Relaxed structures from a DFT study of these cases:
- cleavage on the (011) plane of TiSi2 (Fddd); C54 structure, axes b < a < c
- the (011) surface of TiSi2 (Fddd); C54 structure, axes b < a < c, cut between atomic planes 2.08 Å apart, with Ti and Si outermost on both sides

They can include metastable forms, forms that only their symmetry keeps from distorting, and reference structures, such as a clean host or a free molecule. Many lattices were held, and may come from another functional. Learned potentials proposed many of the starting structures, and made any amorphous part.

A slab (32 Si and 16 Ti atoms), relaxed in r2SCAN with the first 18 atoms held:
48
Lattice="4.8826 0 0 0 8.2344 0 0 0 29.2" pbc="T T F"
Ti 0.2 0 12.504
Si 2.641 0.72 12.504
Si 0.2 2.778 12.504
Si 2.641 3.397 12.504
Si 0.2 5.456 12.504
Ti 2.641 6.176 12.504
Si 3.912 1.339 14.588
Ti 1.471 2.059 14.588
Ti 3.912 4.117 14.588
Si 1.471 4.837 14.588
Si 3.912 6.896 14.588
Si 1.471 7.515 14.588
Ti 2.741 0 16.673
Si 0.3 0.72 16.673
Si 2.741 2.778 16.673
Si 0.3 3.397 16.673
Si 2.741 5.456 16.673
Ti 0.3 6.176 16.673
Si 1.114 4.659 6.126
Si 3.675 1.511 6.34
Ti 1.259 2.101 6.318
Ti 3.609 4.112 6.335
Si 2.581 6.511 6.469
Ti 0.089 6.195 8.206
Ti 2.541 0.033 8.299
Si 0.107 0.68 8.255
Si 0.1 3.397 8.34
Si 2.537 2.802 8.359
Si 2.546 5.39 8.518
Si 1.37 1.333 10.426
Ti 3.814 2.045 10.417
Ti 1.377 4.12 10.432
Si 1.328 6.899 10.399
Si 3.775 7.518 10.402
Si 3.836 4.834 10.477
Si 1.567 1.285 18.745
Si 4.002 4.799 18.708
Ti 4.011 2.06 18.753
Ti 1.573 4.099 18.786
Si 1.594 6.914 18.755
Si 4.05 7.512 18.796
Si 0.39 5.539 20.658
Si 2.906 0.99 20.8
Si 0.669 2.532 20.802
Si 3.152 3.542 20.817
Ti 2.836 6.139 20.816
Ti 0.436 8.132 20.98
Si 3.009 7.907 22.582

A slab (32 Si and 16 Ti atoms), relaxed in r2SCAN with the first 18 atoms held:
48
Lattice="4.8826 0 0 0 8.2344 0 0 0 29.2" pbc="T T F"
Ti 0.2 0 12.504
Si 2.641 0.72 12.504
Si 0.2 2.778 12.504
Si 2.641 3.397 12.504
Si 0.2 5.456 12.504
Ti 2.641 6.176 12.504
Si 3.912 1.339 14.588
Ti 1.471 2.059 14.588
Ti 3.912 4.117 14.588
Si 1.471 4.837 14.588
Si 3.912 6.896 14.588
Si 1.471 7.515 14.588
Ti 2.741 0 16.673
Si 0.3 0.72 16.673
Si 2.741 2.778 16.673
Si 0.3 3.397 16.673
Si 2.741 5.456 16.673
Ti 0.3 6.176 16.673
Ti 1.231 2.033 6.329
Ti 3.614 4.082 6.323
Si 3.268 6.593 6.338
Si 0.844 7.714 6.305
Si 3.675 1.516 6.366
Si 2.533 2.803 8.345
Si 0.142 3.446 8.279
Ti 0.109 6.178 8.305
Ti 2.528 8.225 8.268
Si 0.092 0.749 8.383
Si 2.545 5.348 8.352
Si 1.375 1.338 10.449
Ti 3.814 2.073 10.42
Ti 1.362 4.112 10.433
Si 3.808 4.865 10.418
Si 1.356 6.885 10.407
Si 3.789 7.518 10.403
Si 1.586 1.333 18.742
Si 4.044 4.89 18.675
Si 1.551 6.908 18.723
Si 3.993 7.492 18.723
Ti 4.03 2.068 18.842
Ti 1.599 4.099 18.908
Si 2.789 0.572 20.77
Si 3.56 3.749 20.769
Si 0.325 5.656 20.848
Ti 2.78 6.226 20.779
Ti 0.367 8.172 20.765
Si 0.716 2.389 20.937
Si 1.66 4.134 22.076

A slab (32 Si and 16 Ti atoms), relaxed in r2SCAN with the first 18 atoms held:
48
Lattice="4.8826 0 0 0 8.2344 0 0 0 29.2" pbc="T T F"
Ti 0.2 0 12.504
Si 2.641 0.72 12.504
Si 0.2 2.778 12.504
Si 2.641 3.397 12.504
Si 0.2 5.456 12.504
Ti 2.641 6.176 12.504
Si 3.912 1.339 14.588
Ti 1.471 2.059 14.588
Ti 3.912 4.117 14.588
Si 1.471 4.837 14.588
Si 3.912 6.896 14.588
Si 1.471 7.515 14.588
Ti 2.741 0 16.673
Si 0.3 0.72 16.673
Si 2.741 2.778 16.673
Si 0.3 3.397 16.673
Si 2.741 5.456 16.673
Ti 0.3 6.176 16.673
Si 3.559 1.515 6.119
Ti 1.171 2.065 6.332
Ti 3.701 4.074 6.318
Si 1.234 4.661 6.354
Si 0.149 7.897 6.466
Ti 2.525 8.216 8.207
Si 2.538 2.78 8.338
Si 2.552 5.5 8.259
Ti 0.103 6.146 8.296
Si 0.092 3.374 8.359
Si 0.101 0.793 8.509
Ti 3.817 2.057 10.432
Ti 1.374 4.132 10.416
Si 3.812 4.844 10.427
Si 1.333 6.893 10.402
Si 3.767 7.514 10.397
Si 1.395 1.339 10.473
Si 1.584 1.333 18.745
Si 4.042 4.888 18.675
Si 1.551 6.906 18.722
Si 3.992 7.49 18.724
Ti 4.029 2.066 18.84
Ti 1.596 4.097 18.907
Si 2.79 0.564 20.768
Si 3.554 3.741 20.77
Si 0.323 5.649 20.849
Ti 2.779 6.219 20.776
Ti 0.367 8.165 20.768
Si 0.712 2.385 20.938
Si 1.657 4.126 22.081

A slab (32 Si and 16 Ti atoms), relaxed in r2SCAN with the first 18 atoms held:
48
Lattice="4.8826 0 0 0 8.2344 0 0 0 29.2" pbc="T T F"
Ti 0.2 0 12.504
Si 2.641 0.72 12.504
Si 0.2 2.778 12.504
Si 2.641 3.397 12.504
Si 0.2 5.456 12.504
Ti 2.641 6.176 12.504
Si 3.912 1.339 14.588
Ti 1.471 2.059 14.588
Ti 3.912 4.117 14.588
Si 1.471 4.837 14.588
Si 3.912 6.896 14.588
Si 1.471 7.515 14.588
Ti 2.741 0 16.673
Si 0.3 0.72 16.673
Si 2.741 2.778 16.673
Si 0.3 3.397 16.673
Si 2.741 5.456 16.673
Ti 0.3 6.176 16.673
Si 4.123 2.624 5.843
Si 3.964 0.159 6.289
Ti 1.515 1.122 6.292
Si 2.254 6.639 6.321
Ti 1.94 4.047 6.568
Si 4.625 3.634 8.087
Ti 0.118 6.374 8.115
Si 2.441 2.45 8.329
Si 0.105 0.733 8.467
Si 2.604 5.575 8.489
Ti 2.538 8.18 8.506
Ti 1.354 4.081 10.271
Ti 3.83 2.086 10.386
Si 1.319 6.874 10.414
Si 1.385 1.346 10.489
Si 3.796 4.811 10.473
Si 3.819 7.5 10.474
Si 1.583 1.332 18.741
Si 4.043 4.887 18.675
Si 1.546 6.907 18.723
Si 3.991 7.487 18.722
Ti 4.027 2.064 18.839
Ti 1.596 4.098 18.906
Si 2.784 0.568 20.765
Si 3.552 3.741 20.765
Ti 2.778 6.219 20.775
Ti 0.362 8.165 20.768
Si 0.717 2.381 20.931
Si 0.321 5.649 20.85
Si 1.655 4.123 22.078

A slab (32 Si and 16 Ti atoms), relaxed in r2SCAN with the first 12 atoms held:
48
Lattice="4.8826 0 0 0 8.2344 0 0 0 27.1" pbc="T T F"
Ti 0.2 0 12.504
Si 2.641 0.72 12.504
Si 0.2 2.778 12.504
Si 2.641 3.397 12.504
Si 0.2 5.456 12.504
Ti 2.641 6.176 12.504
Si 3.912 1.339 14.588
Ti 1.471 2.059 14.588
Ti 3.912 4.117 14.588
Si 1.471 4.837 14.588
Si 3.912 6.896 14.588
Si 1.471 7.515 14.588
Si 3.691 1.498 6.306
Ti 1.259 2.097 6.319
Ti 3.701 4.077 6.318
Si 1.251 4.676 6.31
Si 3.191 6.6 6.328
Si 0.734 7.812 6.333
Ti 2.513 0.002 8.255
Ti 0.073 6.171 8.259
Si 0.076 0.773 8.408
Si 2.545 2.806 8.372
Si 0.103 3.37 8.373
Si 2.518 5.404 8.404
Ti 3.815 2.06 10.438
Ti 1.374 4.116 10.438
Si 1.336 6.896 10.398
Si 3.777 7.514 10.397
Si 1.377 1.322 10.453
Si 3.818 4.854 10.452
Si 0.295 0.737 16.641
Si 2.735 5.439 16.64
Si 2.774 2.779 16.693
Si 0.334 3.397 16.694
Ti 0.297 6.176 16.654
Ti 2.738 8.233 16.654
Si 1.593 1.292 18.691
Si 4.035 4.891 18.688
Si 1.568 6.924 18.72
Si 4.009 7.487 18.719
Ti 4.038 2.055 18.829
Ti 1.598 4.121 18.836
Si 2.86 0.56 20.775
Si 0.902 2.492 20.769
Si 3.363 3.69 20.763
Si 0.421 5.617 20.783
Ti 2.853 6.215 20.775
Ti 0.411 8.197 20.774
